Relaxed structures from a DFT study of an adatom of O on free-standing monolayer InSe

They can include metastable forms and reference structures, such as a clean host or a free molecule. Learned potentials proposed many of the starting structures, and made any amorphous part.

A slab (In72OSe72, charge +1, net moment 1 μB), relaxed in HSE06:
145
Lattice="24.2335 0 0 -12.1167 20.9868 0 0 0 21" pbc="T T F"
Se 8.032 16.277 7.147
Se 5.995 19.804 7.147
Se 12.109 2.332 7.243
Se 16.148 2.334 7.239
Se 20.189 2.388 7.187
Se 14.133 5.833 7.238
Se 18.169 5.845 7.239
Se -4.036 9.331 7.247
Se 8.074 9.32 7.243
Se 12.118 9.323 7.238
Se 16.158 9.329 7.245
Se -6.054 12.826 7.247
Se 2.003 12.81 7.245
Se 6.041 12.804 7.226
Se 10.096 12.817 7.239
Se 14.147 12.812 7.239
Se -0.022 16.316 7.245
Se 4.015 16.309 7.223
Se 12.163 16.29 7.188
Se 9.926 19.722 7.197
Se 1.992 19.816 7.226
Se 4.04 2.333 7.33
Se 8.075 2.335 7.274
Se 0.006 2.484 7.287
Se -2.018 5.815 7.315
Se 2.021 5.804 7.329
Se 6.06 5.825 7.274
Se 10.097 5.829 7.25
Se -0.004 9.306 7.273
Se 4.03 9.318 7.254
Se -2.028 12.82 7.258
Se -8.09 16.332 7.316
Se -4.06 16.33 7.273
Se -9.962 19.75 7.287
Se -6.079 19.835 7.33
Se -2.032 19.818 7.254
In 12.085 20.968 7.579
In 20.024 0.079 8.425
In 10.081 17.302 8.425
In 6.044 17.481 8.437
In 8.102 0.009 8.537
In 12.106 0.002 8.5
In 10.106 3.505 8.513
In 14.123 3.505 8.493
In 18.149 3.524 8.487
In 4.059 7.011 8.537
In 8.089 6.999 8.513
In 12.117 6.996 8.5
In 16.144 7.002 8.5
In 20.171 7.017 8.516
In -6.058 10.494 8.503
In -2.023 10.491 8.517
In 2.015 10.487 8.517
In 6.055 10.482 8.5
In 10.097 10.478 8.494
In 14.136 10.48 8.5
In -4.042 13.989 8.517
In -0.008 13.987 8.506
In 4.025 13.976 8.484
In 8.053 13.968 8.47
In 12.126 13.956 8.487
In 16.163 13.96 8.516
In -2.027 17.488 8.517
In 2 17.485 8.484
In 4.007 20.977 8.47
In 6.093 3.518 8.554
In 22.117 3.515 8.598
In 0 7.002 8.567
In 14.103 17.396 8.598
In -6.053 17.486 8.567
In 4.107 0.058 8.654
In 2.104 3.528 8.654
In 20.062 0.053 11.21
In 10.077 17.348 11.21
In 6.054 17.486 11.242
In 8.129 0.008 11.333
In 12.131 0.003 11.3
In 10.117 3.508 11.314
In 14.133 3.504 11.292
In 18.167 3.508 11.294
In 4.071 7.036 11.333
In 8.097 7.008 11.314
In 12.123 6.999 11.301
In 16.149 6.997 11.3
In 20.176 7.017 11.312
In -6.057 10.494 11.304
In -2.021 10.496 11.318
In 2.021 10.499 11.318
In 6.068 10.504 11.3
In 10.101 10.487 11.293
In 14.134 10.486 11.3
In -4.037 13.988 11.318
In 0 13.991 11.305
In 4.036 13.986 11.283
In 8.068 13.992 11.276
In 12.121 13.979 11.294
In 16.165 13.964 11.312
In -2.014 17.488 11.318
In 2.014 17.488 11.283
In 4.035 20.978 11.276
In 6.101 3.522 11.357
In 22.194 3.474 11.4
In 0.003 7.006 11.362
In -6.048 17.486 11.362
In 14.105 17.484 11.4
In 4.082 0.021 11.454
In 2.059 3.525 11.454
Se 10.364 19.975 11.627
Se 16.158 2.32 12.529
Se 6.063 12.842 12.544
Se 10.089 12.833 12.529
Se 4.053 16.331 12.515
Se 8.063 16.339 12.535
Se 2.036 19.816 12.544
Se 6.065 19.8 12.535
Se 8.113 2.34 12.59
Se 12.133 2.331 12.56
Se 20.158 2.288 12.582
Se -2.053 5.848 12.572
Se 10.112 5.838 12.567
Se 14.138 5.827 12.556
Se 18.167 5.825 12.557
Se 2.061 5.898 12.609
Se 6.083 5.856 12.59
Se -4.046 9.337 12.573
Se 0 9.346 12.586
Se 8.085 9.342 12.56
Se 12.116 9.33 12.556
Se 16.154 9.327 12.554
Se 4.056 9.364 12.578
Se -6.053 12.814 12.573
Se -2.014 12.828 12.566
Se 2.026 12.836 12.558
Se 14.128 12.82 12.557
Se -8.079 16.285 12.573
Se -4.023 16.313 12.586
Se 0.013 16.323 12.558
Se 12.06 16.313 12.582
Se -5.978 19.823 12.609
Se -1.979 19.817 12.578
Se 4.093 2.363 12.663
Se 0.012 2.636 12.817
Se -9.828 19.68 12.817
O 10.675 20.154 13.352
In 0.307 0.178 13.853

A slab (In72OSe72, charge -1, net moment 1 μB), relaxed in HSE06:
145
Lattice="24.2335 0 0 -12.1167 20.9868 0 0 0 21" pbc="T T F"
Se 12.106 2.339 7.627
Se 16.146 2.34 7.624
Se 20.187 2.342 7.644
Se -2.015 5.831 7.641
Se 10.088 5.836 7.643
Se 14.125 5.841 7.625
Se 18.168 5.841 7.624
Se -4.03 9.33 7.62
Se 0.013 9.316 7.649
Se 12.11 9.338 7.642
Se 16.148 9.339 7.626
Se -6.045 12.824 7.619
Se -2.002 12.819 7.632
Se 2.037 12.82 7.642
Se 14.129 12.839 7.649
Se -4.022 16.318 7.633
Se 0.018 16.319 7.632
Se 4.06 16.325 7.649
Se -2.011 19.817 7.621
Se 2.023 19.82 7.62
Se 6.061 19.823 7.639
Se 4.027 2.321 7.705
Se 8.065 2.339 7.651
Se 2.02 5.809 7.681
Se 6.054 5.82 7.67
Se 4.047 9.319 7.656
Se 8.08 9.331 7.656
Se 6.074 12.83 7.655
Se 10.107 12.841 7.668
Se -8.069 16.327 7.665
Se 8.101 16.341 7.68
Se 12.125 16.347 7.704
Se -6.057 19.819 7.669
Se -0.006 2.3 7.76
Se -10.109 19.831 7.776
Se 10.125 19.851 7.761
In 8.099 0.001 8.886
In 12.123 0.004 8.872
In 16.151 0.008 8.877
In 20.164 0.025 8.922
In 6.055 3.494 8.935
In 10.093 3.503 8.894
In 14.127 3.508 8.877
In 18.16 3.512 8.883
In 22.184 3.516 8.924
In -4.043 7.001 8.877
In -0.002 6.99 8.915
In 4.038 6.993 8.921
In 8.075 6.998 8.91
In 12.111 7.004 8.89
In 16.147 7.006 8.876
In -6.053 10.491 8.871
In -2.012 10.487 8.886
In 2.028 10.49 8.902
In 6.062 10.496 8.909
In 10.098 10.502 8.909
In 14.133 10.501 8.892
In -8.062 13.977 8.884
In -4.025 13.983 8.882
In 0.015 13.987 8.888
In 4.05 13.992 8.902
In 8.085 14.001 8.92
In 12.123 14.002 8.933
In -6.033 17.478 8.903
In -2.001 17.488 8.882
In 2.032 17.493 8.886
In 6.067 17.501 8.915
In 2.018 3.497 8.97
In -10.074 17.47 8.965
In 10.102 17.499 8.97
In -8.05 20.985 8.965
In -12.103 20.984 9.073
In 8.149 0 11.683
In 12.131 0.006 11.673
In 16.126 0.013 11.678
In 20.096 0.033 11.716
In 6.045 3.487 11.739
In 10.093 3.503 11.696
In 14.121 3.511 11.678
In 18.143 3.521 11.685
In 22.144 3.57 11.719
In -0.006 6.998 11.719
In 4.038 6.997 11.723
In 8.074 6.997 11.712
In 12.11 7.004 11.692
In 16.141 7.009 11.678
In 20.174 7.019 11.678
In -6.051 10.482 11.672
In -2.011 10.487 11.688
In 2.028 10.493 11.704
In 6.062 10.497 11.71
In 10.099 10.504 11.711
In 14.133 10.501 11.694
In -8.036 13.932 11.681
In -4.012 13.97 11.685
In 0.019 13.986 11.689
In 4.048 13.991 11.703
In 8.082 14 11.722
In 12.125 14.016 11.737
In -5.987 17.451 11.702
In -1.984 17.484 11.685
In 2.033 17.492 11.688
In 6.058 17.5 11.718
In 1.994 3.497 11.769
In -10.005 17.394 11.765
In 10.091 17.521 11.77
In -7.954 20.966 11.765
In 24.057 0.106 11.885
Se 12.115 2.333 12.937
Se 16.131 2.344 12.935
Se 14.13 5.838 12.939
Se 18.156 5.852 12.935
Se -4.04 9.337 12.942
Se 16.158 9.335 12.935
Se -6.021 12.792 12.946
Se -1.996 12.815 12.943
Se 0.025 16.316 12.943
Se -1.972 19.812 12.947
Se 2.012 19.824 12.942
Se 4.029 2.316 13.008
Se 8.089 2.321 12.959
Se 20.14 2.368 12.968
Se -0.095 2.476 13.03
Se 2.018 5.848 12.987
Se 6.059 5.829 12.975
Se 10.099 5.832 12.954
Se -2.058 5.89 12.972
Se 0.005 9.336 12.956
Se 4.044 9.333 12.967
Se 8.082 9.331 12.963
Se 12.12 9.332 12.953
Se 2.03 12.825 12.955
Se 6.061 12.826 12.966
Se 10.104 12.833 12.974
Se 14.156 12.828 12.957
Se -7.965 16.227 12.975
Se -3.977 16.292 12.953
Se 4.039 16.322 12.956
Se 8.066 16.323 12.986
Se 12.133 16.347 13.005
Se -5.923 19.778 12.973
Se 5.988 19.831 12.972
Se 9.924 19.841 13.028
Se -9.556 19.511 13.322
O -11.074 20.365 13.381

A slab (In72OSe72, charge -2), relaxed in HSE06:
145
Lattice="24.2335 0 0 -12.1167 20.9868 0 0 0 21" pbc="T T F"
Se 8.066 2.335 7.401
Se 12.112 2.337 7.372
Se 16.153 2.333 7.361
Se 20.196 2.317 7.378
Se 0.005 2.363 7.359
Se -2.026 5.842 7.368
Se 2.028 5.803 7.417
Se 6.049 5.801 7.413
Se 10.093 5.832 7.387
Se 14.132 5.84 7.368
Se 18.171 5.835 7.367
Se -4.047 9.336 7.372
Se 0.002 9.315 7.383
Se 4.038 9.306 7.399
Se 8.073 9.319 7.394
Se 12.114 9.34 7.382
Se 16.148 9.345 7.375
Se -6.061 12.834 7.375
Se -2.017 12.819 7.375
Se 2.02 12.812 7.386
Se 6.056 12.814 7.393
Se 10.098 12.834 7.409
Se 14.123 12.857 7.397
Se -8.047 16.332 7.351
Se -4.031 16.328 7.385
Se 0.001 16.317 7.384
Se 4.04 16.312 7.386
Se 8.087 16.324 7.429
Se 12.109 16.359 7.429
Se -2.021 19.816 7.375
Se 2.021 19.813 7.363
Se 6.06 19.812 7.388
Se 10.117 19.804 7.43
Se -6.112 19.841 7.515
Se 4.027 2.248 7.551
Se -10.145 19.841 7.596
In -1.994 3.488 8.624
In 10.088 3.494 8.637
In 14.141 3.502 8.615
In 18.19 3.491 8.615
In -4.035 6.998 8.623
In -0.002 6.972 8.642
In 8.064 6.985 8.646
In 12.115 7.009 8.628
In 16.158 7.009 8.618
In -6.061 10.514 8.628
In -2.021 10.486 8.627
In 2.016 10.477 8.641
In 6.052 10.484 8.647
In 10.093 10.505 8.645
In 14.132 10.531 8.632
In -8.076 14.046 8.637
In -4.043 13.995 8.629
In -0.003 13.983 8.632
In 4.039 13.983 8.642
In -2.025 17.486 8.641
In 2.023 17.485 8.629
In 0.002 20.982 8.614
In 4.046 20.984 8.618
In 8.115 20.963 8.646
In 1.971 3.462 8.708
In 6.044 3.472 8.699
In 4.029 6.972 8.667
In 8.075 13.994 8.659
In 12.113 14.054 8.668
In -6.076 17.461 8.675
In 6.064 17.485 8.651
In 10.119 17.512 8.719
In -4.039 20.984 8.651
In -10.057 17.448 8.849
In 24.169 0.087 8.923
In -8.159 20.912 8.892
In 8.181 0.005 11.437
In 16.16 -0.002 11.414
In -1.977 3.448 11.422
In 10.101 3.503 11.436
In 14.146 3.507 11.412
In 18.187 3.496 11.411
In -4.035 6.995 11.42
In -0.008 6.963 11.443
In 8.068 6.993 11.445
In 12.121 7.014 11.425
In 16.159 7.014 11.416
In -6.069 10.528 11.425
In -2.024 10.48 11.426
In 2.01 10.472 11.439
In 6.044 10.475 11.445
In 10.091 10.506 11.442
In 14.136 10.539 11.43
In -4.044 13.985 11.429
In -0.007 13.977 11.431
In 4.03 13.978 11.441
In -8.106 14.114 11.438
In -2.022 17.482 11.441
In 2.016 17.483 11.428
In 6.042 17.485 11.45
In 0.038 20.984 11.411
In 8.089 20.971 11.446
In 1.946 3.41 11.513
In 6.051 3.486 11.492
In 4.02 6.959 11.465
In 8.062 13.975 11.456
In 12.114 14.062 11.47
In -6.083 17.453 11.477
In 10.067 17.486 11.534
In -10.358 18.01 11.658
In -7.971 20.903 11.727
In 12.284 20.594 11.803
Se -0.065 2.3 12.731
Se 8.115 2.333 12.714
Se 12.135 2.334 12.667
Se 16.153 2.338 12.663
Se 20.179 2.34 12.668
Se -2.043 5.823 12.672
Se 2.003 5.813 12.709
Se 6.068 5.841 12.722
Se 10.11 5.84 12.683
Se 14.14 5.839 12.668
Se 18.166 5.836 12.665
Se -4.055 9.334 12.671
Se -0.012 9.313 12.685
Se 4.026 9.311 12.699
Se 8.074 9.323 12.695
Se 12.123 9.339 12.681
Se 16.15 9.341 12.673
Se -2.02 12.808 12.68
Se 2.008 12.808 12.687
Se 6.032 12.798 12.702
Se 10.085 12.815 12.7
Se -6.08 12.851 12.669
Se 14.142 12.851 12.685
Se -4.01 16.293 12.699
Se 0.005 16.307 12.681
Se 4.012 16.306 12.693
Se 8.006 16.279 12.724
Se -8.148 16.403 12.678
Se -1.93 19.812 12.699
Se 2.034 19.816 12.678
Se 6.018 19.821 12.687
Se 4.053 2.373 12.772
Se 12.049 16.305 12.8
Se -5.807 19.759 12.763
Se 9.927 19.765 12.838
Se -9.34 19.745 13.649
O -10.765 20.76 13.582

A slab (In72OSe72, charge +2), relaxed in r2SCAN+rVV10:
145
Lattice="24.0428 0 0 -12.0214 20.8217 0 0 0 21" pbc="T T F"
Se 20.021 2.392 7.518
Se 7.934 16.117 7.466
Se 12.082 16.142 7.519
Se 5.903 19.634 7.466
Se 12.014 2.315 7.624
Se 16.02 2.317 7.621
Se 10.022 5.786 7.637
Se 14.025 5.79 7.626
Se 18.024 5.808 7.623
Se -0.007 9.238 7.648
Se 3.995 9.244 7.632
Se 8.013 9.246 7.625
Se -4.007 9.259 7.635
Se 12.027 9.25 7.626
Se 16.033 9.256 7.638
Se -6.006 12.722 7.635
Se -2.017 12.717 7.638
Se 1.977 12.704 7.617
Se 5.98 12.688 7.59
Se 10.017 12.713 7.621
Se 14.042 12.705 7.624
Se -4.025 16.197 7.648
Se -0.031 16.183 7.617
Se 3.964 16.17 7.586
Se 9.811 19.547 7.58
Se -2.018 19.66 7.631
Se 1.957 19.657 7.59
Se 4.021 2.321 7.692
Se 8.017 2.319 7.656
Se 0.009 2.461 7.667
Se -2.004 5.78 7.691
Se 2.008 5.771 7.694
Se 6.017 5.783 7.656
Se -8.017 16.196 7.69
Se -9.886 19.598 7.669
Se -6.02 19.676 7.695
In 11.959 20.787 7.999
In 19.803 0.091 8.737
In 9.98 17.106 8.737
In 5.984 17.336 8.795
In 8.047 0.012 8.935
In 12.007 0.004 8.901
In 10.035 3.483 8.921
In 14.01 3.481 8.899
In 18.003 3.503 8.881
In 21.934 3.487 8.948
In 8.034 6.948 8.921
In 12.026 6.942 8.912
In 16.014 6.949 8.915
In 4.034 6.963 8.935
In 20.007 6.968 8.923
In -6.011 10.411 8.919
In -2.008 10.412 8.923
In 1.997 10.407 8.917
In 6.007 10.396 8.901
In 10.02 10.391 8.899
In 14.025 10.393 8.915
In 7.971 13.845 8.853
In 12.035 13.838 8.881
In 16.038 13.843 8.923
In -4.008 13.877 8.923
In -0.011 13.875 8.905
In 3.986 13.858 8.874
In -2.01 17.348 8.917
In 1.973 17.345 8.874
In 13.988 17.251 8.948
In 3.955 20.802 8.854
In 4.089 0.06 9.01
In 2.096 3.512 9.009
In 6.059 3.498 8.954
In 0.003 6.958 8.955
In -5.994 17.345 8.956
In 19.795 0.104 11.501
In 9.987 17.091 11.5
In 7.988 13.874 11.648
In 6.001 17.346 11.588
In 3.987 20.802 11.648
In 8.091 0.017 11.719
In 12.039 0.005 11.687
In 6.081 3.511 11.746
In 10.05 3.487 11.709
In 14.022 3.48 11.684
In 18.02 3.486 11.68
In 21.96 3.468 11.734
In 12.033 6.947 11.701
In 16.021 6.944 11.702
In 0.01 6.968 11.735
In 4.06 6.999 11.719
In 8.046 6.959 11.709
In 20.014 6.964 11.707
In -6.009 10.411 11.708
In -2.005 10.417 11.71
In 2.006 10.42 11.705
In 6.024 10.424 11.687
In 10.025 10.403 11.685
In 14.024 10.402 11.702
In 16.038 13.849 11.707
In -4.002 13.878 11.71
In -0.002 13.881 11.691
In 3.999 13.872 11.659
In 12.029 13.861 11.68
In -5.982 17.347 11.735
In -1.994 17.349 11.705
In 1.992 17.349 11.659
In 13.984 17.281 11.735
In 4.149 0.061 11.791
In 2.125 3.565 11.79
Se 10.209 19.776 11.785
Se 16.039 2.291 12.928
Se 10.003 12.744 12.929
Se 4.027 16.206 12.901
Se 7.997 16.22 12.918
Se 6.024 19.637 12.918
Se 20.014 2.245 12.985
Se 8.056 2.322 13.007
Se 12.043 2.31 12.977
Se -2.015 5.78 12.976
Se 6.039 5.816 13.007
Se 10.037 5.794 12.988
Se 14.031 5.779 12.98
Se 18.031 5.772 12.979
Se 2.049 5.865 13.022
Se -4.006 9.258 12.994
Se 0.001 9.27 13
Se 4.025 9.296 12.992
Se 8.022 9.274 12.976
Se 12.021 9.261 12.979
Se 16.03 9.254 12.98
Se -6.006 12.723 12.994
Se -1.998 12.728 12.983
Se 2.009 12.737 12.967
Se 6.01 12.743 12.953
Se 14.015 12.729 12.979
Se -8.022 16.186 12.977
Se -3.992 16.188 13
Se 0.014 16.193 12.967
Se 11.951 16.209 12.984
Se -5.919 19.664 13.022
Se -1.959 19.66 12.992
Se 2.019 19.655 12.953
Se 4.064 2.348 13.074
Se 0.04 2.68 13.234
Se -9.68 19.514 13.235
In 0.347 0.199 13.299
O 10.612 20.01 13.534

A slab (In72OSe72, charge +2), relaxed in rev-vdW-DF2:
145
Lattice="24.2958 0 0 -12.1479 21.0408 0 0 0 21" pbc="T T F"
Se 20.227 2.416 7.512
Se 8.015 16.284 7.456
Se 12.207 16.309 7.515
Se 5.962 19.839 7.455
Se 8.099 2.342 7.638
Se 12.139 2.339 7.607
Se 16.184 2.341 7.605
Se 6.079 5.843 7.638
Se 10.126 5.846 7.618
Se 14.17 5.85 7.612
Se 18.21 5.866 7.615
Se -0.012 9.331 7.635
Se 4.034 9.338 7.616
Se 8.095 9.343 7.608
Se 12.152 9.347 7.613
Se -4.054 9.352 7.627
Se 16.197 9.352 7.628
Se -2.044 12.848 7.625
Se 1.995 12.835 7.602
Se 6.042 12.821 7.577
Se 10.12 12.846 7.608
Se 14.185 12.838 7.617
Se -6.077 12.855 7.628
Se 4.003 16.338 7.57
Se -4.074 16.366 7.637
Se -0.036 16.351 7.603
Se 9.909 19.747 7.554
Se -2.045 19.865 7.616
Se 1.976 19.863 7.576
Se 4.06 2.344 7.683
Se 0.004 2.481 7.66
Se -2.028 5.833 7.682
Se 2.024 5.823 7.682
Se -8.11 16.368 7.685
Se -9.997 19.803 7.663
Se -6.093 19.881 7.684
In 12.075 20.999 8.031
In 20.012 0.087 8.74
In 10.082 17.286 8.742
In 6.043 17.516 8.796
In 8.126 0.012 8.933
In 12.129 0.003 8.899
In 10.138 3.519 8.917
In 14.154 3.516 8.899
In 18.185 3.537 8.887
In 4.074 7.031 8.932
In 8.116 7.021 8.917
In 12.149 7.014 8.912
In 16.178 7.021 8.919
In 20.215 7.036 8.928
In -2.033 10.519 8.925
In 2.015 10.513 8.916
In 6.067 10.502 8.899
In 10.122 10.499 8.9
In 14.169 10.501 8.92
In 18.217 10.518 8.925
In -4.055 14.021 8.926
In -0.015 14.018 8.905
In 4.025 14.002 8.874
In 8.055 13.987 8.857
In 12.156 13.98 8.89
In 16.201 13.989 8.931
In -2.036 17.529 8.917
In 1.991 17.525 8.873
In 3.993 21.023 8.856
In 4.125 0.059 9.018
In 2.114 3.543 9.017
In 6.123 3.535 8.952
In 22.163 3.519 8.958
In -0.001 7.027 8.958
In 14.129 17.434 8.961
In -6.062 17.527 8.961
In 20.003 0.099 11.527
In 10.087 17.274 11.529
In 6.057 17.524 11.61
In 8.174 0.017 11.739
In 12.163 0.004 11.707
In 10.155 3.524 11.726
In 14.167 3.515 11.706
In 18.202 3.52 11.707
In 8.129 7.033 11.727
In 12.158 7.019 11.722
In 16.187 7.016 11.728
In 20.222 7.032 11.735
In 4.101 7.07 11.738
In -2.029 10.524 11.734
In 2.024 10.527 11.726
In 6.085 10.531 11.708
In 10.127 10.511 11.708
In 14.169 10.51 11.729
In 18.219 10.519 11.735
In -4.049 14.021 11.735
In -0.006 14.024 11.712
In 4.037 14.016 11.68
In 8.07 14.016 11.674
In 12.149 14.004 11.71
In 16.201 13.996 11.737
In -2.019 17.53 11.727
In 2.009 17.529 11.68
In 4.025 21.022 11.672
In 4.194 0.063 11.822
In 22.188 3.497 11.768
In 2.151 3.6 11.821
In 6.149 3.551 11.765
In 0.007 7.038 11.759
In -6.049 17.528 11.762
In 14.123 17.468 11.772
Se 10.325 19.989 11.781
Se 4.064 16.374 12.939
Se 8.142 2.347 13.042
Se 12.166 2.333 13.011
Se 16.2 2.314 12.97
Se 20.216 2.265 13.028
Se -2.036 5.836 13.02
Se 14.175 5.838 13.017
Se 18.217 5.83 13.02
Se 6.103 5.878 13.041
Se 10.14 5.854 13.022
Se 16.195 9.35 13.023
Se -4.051 9.352 13.034
Se -0.001 9.365 13.037
Se 4.065 9.391 13.026
Se 8.103 9.37 13.012
Se 12.143 9.356 13.018
Se -6.074 12.855 13.035
Se -2.023 12.859 13.021
Se 2.026 12.868 13.003
Se 6.068 12.874 12.989
Se 10.103 12.873 12.972
Se 14.158 12.861 13.023
Se -8.111 16.359 13.023
Se -4.037 16.357 13.039
Se 0.01 16.361 13.003
Se 8.074 16.388 12.957
Se 12.069 16.376 13.03
Se 6.081 19.84 12.955
Se -1.982 19.866 13.027
Se 2.036 19.859 12.988
Se 4.116 2.377 13.114
Se 2.071 5.927 13.059
Se -5.979 19.871 13.061
Se 0.046 2.726 13.298
Se -9.762 19.718 13.301
In 0.375 0.216 13.369
O 10.745 20.229 13.545

A slab (In72OSe72, charge +1, net moment 1 μB), relaxed in r2SCAN+rVV10:
145
Lattice="24.0428 0 0 -12.0214 20.8217 0 0 0 21" pbc="T T F"
Se 12.009 2.308 7.645
Se -4.018 9.262 7.646
Se -1.985 19.644 7.636
Se 2.007 19.652 7.647
Se 8.012 2.304 7.698
Se 16.008 2.311 7.651
Se 20.005 2.307 7.659
Se -2.028 5.79 7.651
Se 10.009 5.782 7.66
Se 14.003 5.785 7.653
Se 18.009 5.787 7.65
Se -0.005 9.246 7.668
Se 8.004 9.25 7.671
Se 4.001 9.251 7.687
Se 12.004 9.257 7.667
Se 16.009 9.262 7.661
Se -6.015 12.729 7.657
Se -1.999 12.715 7.659
Se 2.007 12.712 7.663
Se 6.01 12.717 7.67
Se 10.009 12.723 7.683
Se 14.007 12.733 7.678
Se -8.016 16.2 7.681
Se -3.997 16.182 7.658
Se 0.006 16.181 7.663
Se 4.013 16.183 7.675
Se 8.017 16.194 7.695
Se 12.003 16.194 7.691
Se -6.001 19.642 7.696
Se 6.012 19.658 7.672
Se -0.045 2.277 7.775
Se 3.982 2.267 7.836
Se 1.979 5.756 7.782
Se 6.004 5.767 7.75
Se -10.043 19.662 7.766
Se 10.031 19.676 7.756
In 16.02 -0.002 8.926
In 10.036 3.476 8.943
In 14.008 3.47 8.925
In 18.002 3.475 8.928
In 12.012 6.944 8.939
In 16.006 6.944 8.925
In 20.004 6.953 8.922
In -2.017 10.406 8.935
In 14.007 10.414 8.94
In 18.021 10.413 8.924
In -4.002 13.869 8.932
In 0.003 13.869 8.938
In 4.005 13.869 8.948
In 16.025 13.874 8.937
In -1.993 17.339 8.935
In 2.006 17.346 8.935
In -3.966 20.79 8.933
In 0.01 20.814 8.919
In 20.008 0.011 8.969
In 1.945 3.439 9.026
In 6.034 3.449 8.991
In 21.963 3.496 8.953
In -0.064 6.956 8.965
In 3.999 6.962 8.972
In 8.04 6.954 8.961
In 1.988 10.413 8.951
In 6.013 10.415 8.956
In 10.007 10.409 8.953
In 8.004 13.874 8.959
In 12.006 13.879 8.964
In -5.99 17.315 8.956
In 6.006 17.349 8.956
In 10.008 17.341 8.99
In 14.013 17.311 8.969
In -7.997 20.73 9.022
In 12.014 20.795 9.082
In 16.01 0.002 11.711
In 10.037 3.479 11.727
In 14.004 3.476 11.71
In 17.984 3.484 11.714
In 21.911 3.564 11.73
In 8.036 6.947 11.746
In 12.011 6.947 11.725
In 15.999 6.949 11.711
In 19.983 6.981 11.707
In -2.015 10.405 11.722
In 1.989 10.413 11.736
In 6.012 10.413 11.741
In 10.005 10.408 11.738
In 14.005 10.418 11.726
In 18.017 10.416 11.71
In -3.991 13.856 11.719
In 0.008 13.866 11.723
In 4.005 13.868 11.733
In 8.001 13.872 11.744
In 16.038 13.858 11.721
In -5.944 17.297 11.738
In -1.974 17.335 11.723
In 2.01 17.345 11.721
In 6 17.348 11.743
In 14.031 17.261 11.748
In -3.887 20.791 11.712
In 0.034 20.817 11.704
In 19.965 0.014 11.752
In 1.915 3.416 11.824
In 6.01 3.422 11.789
In -0.065 6.958 11.751
In 3.997 6.96 11.761
In 12.002 13.884 11.752
In 9.993 17.355 11.773
In -7.85 20.666 11.809
In 23.852 0.112 11.867
Se 3.973 2.22 12.974
Se 8.045 2.283 12.996
Se 12.021 2.302 12.997
Se 15.995 2.315 12.987
Se 19.966 2.336 13.017
Se 1.976 5.786 12.973
Se 6.006 5.767 12.984
Se 10.022 5.779 13.021
Se 14.008 5.784 12.992
Se 17.999 5.799 12.984
Se -2.081 5.85 13.029
Se 8.005 9.249 13.026
Se -4.031 9.275 12.998
Se -0.012 9.262 13.018
Se 3.999 9.264 13.018
Se 12.011 9.254 13.007
Se 16.014 9.261 12.984
Se -6.003 12.717 12.996
Se -1.993 12.709 13
Se 2.003 12.716 13.014
Se 6.002 12.715 13.023
Se 10.004 12.716 13.019
Se 14.022 12.73 13.002
Se -7.962 16.16 13.017
Se -3.954 16.153 13.014
Se 0.018 16.176 12.997
Se 4 16.181 13.004
Se 7.992 16.179 13.025
Se 12.001 16.191 13.047
Se -5.807 19.598 13.043
Se -1.923 19.641 13.014
Se 2.011 19.656 12.997
Se 5.96 19.662 13.016
Se -0.175 2.456 13.067
Se 9.891 19.651 13.075
O -10.794 20.546 13.317
Se -9.527 19.329 13.364
